Relaxed structures from a DFT study of SiBrCl2 adsorbed on Si-terminated TiSi(210) (axes b < c < a)

They can include metastable forms and reference structures, such as a clean host or a free molecule. Learned potentials proposed many of the starting structures, and made any amorphous part.

A slab (BrCl2Si33Ti32), relaxed in rev-vdW-DF2 with the first 36 atoms held:
68
Lattice="10.9641 0 0 -4.5495 8.8918 0 0 0 25" pbc="T T F"
Si -0.157 1.901 6
Si 4.657 3.206 6
Si -2.432 6.347 6
Si 2.382 7.652 6
Ti 2.087 3.151 6.142
Ti 6.984 4.295 6.142
Ti -0.188 7.597 6.142
Ti 4.709 8.741 6.142
Ti 1.447 0.019 6.636
Ti 6.344 1.162 6.636
Ti -0.828 4.465 6.636
Ti 4.069 5.608 6.636
Si 3.774 1.107 6.778
Si 8.588 2.413 6.778
Si 1.499 5.553 6.778
Si 6.313 6.859 6.778
Si 8.401 0.67 8.426
Si 2.251 1.975 8.426
Si 6.126 5.116 8.426
Si -0.024 6.421 8.426
Ti -0.319 1.92 8.568
Ti 4.578 3.064 8.568
Ti -2.594 6.366 8.568
Ti 2.303 7.51 8.568
Ti 7.73 3.234 9.062
Ti 1.663 4.377 9.062
Ti 5.455 7.68 9.062
Ti -0.612 8.823 9.062
Si 6.182 1.181 9.204
Si -0.907 4.322 9.204
Si 3.907 5.627 9.204
Si -3.182 8.768 9.204
Si -0.155 0.744 10.852
Si 3.72 3.885 10.852
Si -2.43 5.19 10.852
Si 1.445 8.331 10.852
Ti 8.233 0.686 11.045
Ti 2.171 1.832 11.027
Ti 5.96 5.149 11.026
Ti -0.108 6.274 11.034
Ti 5.325 1.998 11.487
Ti -0.734 3.137 11.491
Ti 3.054 6.459 11.516
Ti -3.02 7.592 11.5
Si 1.518 4.363 11.619
Si -0.758 8.8 11.618
Si 7.644 3.12 11.655
Si 5.358 7.577 11.69
Ti 3.572 3.942 13.346
Ti -0.212 0.669 13.356
Si 6.136 3.919 13.387
Ti -2.506 5.091 13.361
Ti 1.313 8.399 13.352
Si 1.314 2.743 13.505
Si -0.96 7.194 13.519
Si 3.903 8.396 13.549
Ti 2.93 0.842 13.754
Ti 0.66 5.286 13.772
Ti 7.845 1.953 13.942
Ti 5.607 6.335 13.966
Si 5.184 1.877 14.143
Si -0.905 3.205 14.139
Si -3.192 7.696 14.144
Si 2.93 6.32 14.184
Si 7.926 4.934 15.786
Cl 5.843 5.636 16.377
Br 7.597 2.605 16.566
Cl -1.982 5.699 17.427

A slab (BrCl2Si33Ti32), relaxed in rev-vdW-DF2 with the first 36 atoms held:
68
Lattice="10.9641 0 0 -4.5495 8.8918 0 0 0 25" pbc="T T F"
Si -0.157 1.901 6
Si 4.657 3.206 6
Si -2.432 6.347 6
Si 2.382 7.652 6
Ti 2.087 3.151 6.142
Ti 6.984 4.295 6.142
Ti -0.188 7.597 6.142
Ti 4.709 8.741 6.142
Ti 1.447 0.019 6.636
Ti 6.344 1.162 6.636
Ti -0.828 4.465 6.636
Ti 4.069 5.608 6.636
Si 3.774 1.107 6.778
Si 8.588 2.413 6.778
Si 1.499 5.553 6.778
Si 6.313 6.859 6.778
Si 8.401 0.67 8.426
Si 2.251 1.975 8.426
Si 6.126 5.116 8.426
Si -0.024 6.421 8.426
Ti -0.319 1.92 8.568
Ti 4.578 3.064 8.568
Ti -2.594 6.366 8.568
Ti 2.303 7.51 8.568
Ti 7.73 3.234 9.062
Ti 1.663 4.377 9.062
Ti 5.455 7.68 9.062
Ti -0.612 8.823 9.062
Si 6.182 1.181 9.204
Si -0.907 4.322 9.204
Si 3.907 5.627 9.204
Si -3.182 8.768 9.204
Si -0.155 0.744 10.852
Si 3.72 3.885 10.852
Si -2.43 5.19 10.852
Si 1.445 8.331 10.852
Ti 8.236 0.704 11.025
Ti 2.167 1.828 11.033
Ti 5.959 5.13 11.045
Ti -0.104 6.278 11.027
Ti 5.33 2.014 11.517
Ti -0.744 3.147 11.5
Ti 3.05 6.444 11.486
Ti -3.009 7.583 11.49
Si 1.516 4.353 11.618
Si -0.757 8.809 11.62
Si 7.635 3.131 11.694
Si 5.37 7.563 11.653
Ti 1.296 8.39 13.346
Ti -0.232 0.642 13.354
Ti 3.588 3.954 13.353
Ti -2.485 5.116 13.358
Si 3.856 8.365 13.377
Si 1.314 2.746 13.518
Si -0.957 7.189 13.505
Si 6.178 3.955 13.553
Ti 2.937 0.842 13.776
Ti 0.654 5.285 13.754
Ti 5.568 6.412 13.947
Ti 7.885 1.884 13.974
Si -0.917 3.247 14.146
Si 2.907 6.323 14.14
Si -3.176 7.651 14.135
Si 5.207 1.878 14.187
Si 10.198 0.385 15.766
Cl 8.139 1.138 16.381
Cl 5.308 7.134 16.425
Br 0.437 1.148 17.538

A slab (BrCl2Si33Ti32), relaxed in rev-vdW-DF2 with the first 36 atoms held:
68
Lattice="10.9641 0 0 -4.5495 8.8918 0 0 0 25" pbc="T T F"
Si -0.157 1.901 6
Si 4.657 3.206 6
Si -2.432 6.347 6
Si 2.382 7.652 6
Ti 2.087 3.151 6.142
Ti 6.984 4.295 6.142
Ti -0.188 7.597 6.142
Ti 4.709 8.741 6.142
Ti 1.447 0.019 6.636
Ti 6.344 1.162 6.636
Ti -0.828 4.465 6.636
Ti 4.069 5.608 6.636
Si 3.774 1.107 6.778
Si 8.588 2.413 6.778
Si 1.499 5.553 6.778
Si 6.313 6.859 6.778
Si 8.401 0.67 8.426
Si 2.251 1.975 8.426
Si 6.126 5.116 8.426
Si -0.024 6.421 8.426
Ti -0.319 1.92 8.568
Ti 4.578 3.064 8.568
Ti -2.594 6.366 8.568
Ti 2.303 7.51 8.568
Ti 7.73 3.234 9.062
Ti 1.663 4.377 9.062
Ti 5.455 7.68 9.062
Ti -0.612 8.823 9.062
Si 6.182 1.181 9.204
Si -0.907 4.322 9.204
Si 3.907 5.627 9.204
Si -3.182 8.768 9.204
Si -0.155 0.744 10.852
Si 3.72 3.885 10.852
Si -2.43 5.19 10.852
Si 1.445 8.331 10.852
Ti 8.231 0.687 11.032
Ti 2.165 1.832 11.044
Ti 5.962 5.135 11.025
Ti -0.093 6.269 11.026
Ti 5.323 2.012 11.491
Ti -0.731 3.142 11.512
Ti 3.05 6.445 11.504
Ti -3.02 7.593 11.484
Si 7.633 3.127 11.619
Si 5.35 7.576 11.619
Si 1.522 4.36 11.69
Si -0.758 8.82 11.653
Ti -2.473 5.041 13.345
Ti -0.184 0.599 13.351
Ti 3.623 3.892 13.358
Si -0.989 7.127 13.389
Ti 1.313 8.337 13.363
Si 6.202 3.913 13.505
Si 3.923 8.35 13.518
Si 1.337 2.696 13.551
Ti 7.879 1.889 13.769
Ti 5.593 6.33 13.754
Ti 2.972 0.767 13.945
Ti 0.656 5.279 13.967
Si 5.272 1.851 14.131
Si -3.209 7.556 14.138
Si -0.92 3.124 14.18
Si 3.019 6.256 14.153
Si 0.795 8.142 15.787
Cl 3.384 0.204 16.424
Br 0.173 5.864 16.52
Cl 1.979 8.688 17.43

A slab (BrCl2Si33Ti32), relaxed in rev-vdW-DF2 with the first 36 atoms held:
68
Lattice="10.9641 0 0 -4.5495 8.8918 0 0 0 25" pbc="T T F"
Si -0.157 1.901 6
Si 4.657 3.206 6
Si -2.432 6.347 6
Si 2.382 7.652 6
Ti 2.087 3.151 6.142
Ti 6.984 4.295 6.142
Ti -0.188 7.597 6.142
Ti 4.709 8.741 6.142
Ti 1.447 0.019 6.636
Ti 6.344 1.162 6.636
Ti -0.828 4.465 6.636
Ti 4.069 5.608 6.636
Si 3.774 1.107 6.778
Si 8.588 2.413 6.778
Si 1.499 5.553 6.778
Si 6.313 6.859 6.778
Si 8.401 0.67 8.426
Si 2.251 1.975 8.426
Si 6.126 5.116 8.426
Si -0.024 6.421 8.426
Ti -0.319 1.92 8.568
Ti 4.578 3.064 8.568
Ti -2.594 6.366 8.568
Ti 2.303 7.51 8.568
Ti 7.73 3.234 9.062
Ti 1.663 4.377 9.062
Ti 5.455 7.68 9.062
Ti -0.612 8.823 9.062
Si 6.182 1.181 9.204
Si -0.907 4.322 9.204
Si 3.907 5.627 9.204
Si -3.182 8.768 9.204
Si -0.155 0.744 10.852
Si 3.72 3.885 10.852
Si -2.43 5.19 10.852
Si 1.445 8.331 10.852
Ti 8.236 0.691 11.045
Ti 2.168 1.821 11.026
Ti 5.956 5.134 11.031
Ti -0.099 6.276 11.036
Ti -3 7.585 11.445
Ti 5.323 2.013 11.52
Ti -0.74 3.144 11.498
Ti 3.051 6.443 11.51
Si 7.628 3.135 11.638
Si 1.522 4.348 11.622
Si 5.361 7.565 11.666
Si -0.756 8.825 11.674
Ti -2.457 5.075 13.34
Ti -0.223 0.621 13.352
Ti 3.595 3.938 13.357
Ti 1.33 8.379 13.361
Si 1.323 2.715 13.49
Si 6.184 3.939 13.527
Si -0.917 7.162 13.506
Si 3.888 8.37 13.502
Ti 7.877 1.914 13.8
Ti 0.676 5.256 13.775
Ti 5.59 6.38 13.947
Ti 2.925 0.801 13.974
Si -3.167 7.56 13.989
Si 5.244 1.858 14.205
Si -0.909 3.191 14.156
Si 2.937 6.304 14.185
Si 10.781 0.288 15.815
Cl 5.752 7.054 16.464
Br 2.173 0.649 16.587
Cl 9.769 1.232 17.399

A slab (BrCl2Si33Ti32), relaxed in rev-vdW-DF2 with the first 36 atoms held:
68
Lattice="10.9641 0 0 -4.5495 8.8918 0 0 0 25" pbc="T T F"
Si -0.157 1.901 6
Si 4.657 3.206 6
Si -2.432 6.347 6
Si 2.382 7.652 6
Ti 2.087 3.151 6.142
Ti 6.984 4.295 6.142
Ti -0.188 7.597 6.142
Ti 4.709 8.741 6.142
Ti 1.447 0.019 6.636
Ti 6.344 1.162 6.636
Ti -0.828 4.465 6.636
Ti 4.069 5.608 6.636
Si 3.774 1.107 6.778
Si 8.588 2.413 6.778
Si 1.499 5.553 6.778
Si 6.313 6.859 6.778
Si 8.401 0.67 8.426
Si 2.251 1.975 8.426
Si 6.126 5.116 8.426
Si -0.024 6.421 8.426
Ti -0.319 1.92 8.568
Ti 4.578 3.064 8.568
Ti -2.594 6.366 8.568
Ti 2.303 7.51 8.568
Ti 7.73 3.234 9.062
Ti 1.663 4.377 9.062
Ti 5.455 7.68 9.062
Ti -0.612 8.823 9.062
Si 6.182 1.181 9.204
Si -0.907 4.322 9.204
Si 3.907 5.627 9.204
Si -3.182 8.768 9.204
Si -0.155 0.744 10.852
Si 3.72 3.885 10.852
Si -2.43 5.19 10.852
Si 1.445 8.331 10.852
Ti 8.227 0.694 11.027
Ti 2.167 1.829 11.031
Ti 5.964 5.139 11.036
Ti -0.103 6.277 11.045
Ti 5.33 2.021 11.438
Ti -0.735 3.138 11.52
Ti 3.051 6.451 11.499
Ti -3.02 7.595 11.512
Si 1.521 4.353 11.638
Si 5.35 7.583 11.623
Si 7.648 3.119 11.678
Si -0.762 8.816 11.666
Ti 3.607 3.94 13.34
Ti 1.309 8.356 13.347
Ti -0.19 0.617 13.36
Ti -2.461 5.076 13.362
Si 1.33 2.71 13.53
Si 6.204 3.96 13.509
Si -0.966 7.152 13.506
Si 3.908 8.376 13.488
Ti 0.678 5.268 13.803
Ti 5.588 6.365 13.775
Ti 2.965 0.801 13.96
Si 5.2 1.91 13.969
Ti 7.833 1.897 13.98
Si -0.916 3.168 14.205
Si 2.984 6.293 14.157
Si -3.203 7.593 14.19
Si 1.161 8.673 15.805
Cl 3.676 0.583 16.473
Cl 7.227 1.384 16.457
Br 1.436 7.218 17.542
